Relaxed point defects in Hf7SiO16 (P1)

Each is one defect in a periodic cell, named by the atoms that it adds and removes. Nearby atoms may have rearranged, and its site needn't be the most stable one. Unless it was free, the lattice is the bulk crystal's, which may come from another functional.

One interstitial Si atom (Hf28O64Si5, net moment 2 μB), relaxed in r2SCAN with the lattice free:
97
Lattice="-6.9946 7.4361 -0.0826 -7.8382 -7.3716 -0.1201 -21.9397 -13.766 9.8294" pbc="T T T"
Hf -11.284 -3.817 -0.102
O -13.175 -3.477 0.688
O -5.792 -3.377 0.737
O -11.126 -1.657 0.708
O -3.973 -1.145 0.659
O -9.576 -7.141 0.845
O -7.519 2.307 0.795
O -11.883 -5.827 0.929
O -7.889 -5.157 0.859
O -9.208 0.252 0.929
O -15.287 -1.864 1.1
O -11.454 1.897 1.105
O -7.976 -2.001 1.188
O -13.424 0.05 1.266
O -6.326 0.069 1.414
O -9.574 3.906 1.365
O -10.087 -3.78 1.471
Hf -17.23 -1.372 1.912
Hf -17.095 -5.455 2.004
Hf -13.708 -5.329 2.018
Hf -13.338 -1.851 2.082
Hf -6.014 -1.788 2.122
Hf -9.654 -5.61 2.222
Hf -9.688 -1.473 2.189
Hf -13.303 2.132 2.157
O -19.083 -2.066 2.909
O -14.396 -10.945 3.123
O -13.983 -3.569 3.101
O -17.767 -7.157 3.156
O -15.504 -5.716 3.192
O -11.571 -2.14 3.18
O -10.408 -7.239 3.263
O -15.019 1.617 3.277
O -20.387 -6.307 3.636
O -14.379 -1.132 3.648
O -14.875 -8.515 3.666
O -12.975 -6.313 3.673
O -18.311 -4.622 3.662
O -16.911 -2.531 3.815
O -17.186 -9.943 3.908
O -10.715 -4.693 3.947
Si -18.488 -3.044 4.107
Si -18.771 -10.489 4.235
Hf -22.073 -6.882 4.732
Hf -15.321 -10.25 4.847
Hf -14.654 -6.791 4.768
Hf -18.709 -6.464 4.82
Hf -15.078 -2.841 4.757
Hf -19.129 -13.825 4.922
O -19.562 -2.889 5.366
O -22.435 -12.079 5.536
O -19.815 -10.433 5.51
O -23.817 -6.571 5.711
O -21.881 -4.639 5.674
O -25.884 -8.209 5.801
O -18.461 -8.238 5.766
O -16.437 -6.688 5.81
O -22.148 -8.756 6.041
O -20.963 -14.199 6.128
O -20.495 -6.769 6.149
O -14.83 -8.763 6.211
O -24.291 -10.503 6.265
O -18.445 -5.148 6.346
O -16.807 -10.469 6.369
O -18.772 -12.734 6.686
Hf -27.613 -8.654 6.815
Hf -24.125 -8.552 6.82
Hf -20.753 -12.144 6.863
Hf -20.181 -8.738 6.905
Hf -24.705 -15.78 6.987
Hf -24.229 -12.403 6.966
Hf -28.116 -12.157 6.982
Hf -23.754 -4.916 7.003
O -28.1 -10.364 7.93
O -20.99 -10.382 7.851
O -26.43 -16.357 8.021
O -22.544 -12.705 8.063
O -29.891 -12.458 8.073
O -24.969 -14.113 8.237
O -25.914 -8.504 8.321
O -23.8 -7.006 8.311
O -29.013 -15.406 8.568
O -28.51 -7.902 8.599
O -25.265 -11.832 8.679
O -32.583 -11.551 8.653
O -30.98 -9.282 8.652
O -27.459 -13.168 8.782
O -23.657 -9.636 8.77
O -20.253 -12.563 8.981
Si -32.98 -14.665 9.081
Si -33.613 -12.584 9.449
Hf -29.696 -17.199 9.46
Si -25.908 -13.334 9.455
Hf -29.464 -13.739 9.586
Hf -29.258 -9.683 9.557
Hf -25.834 -17.154 9.742
Hf -21.925 -13.673 9.759
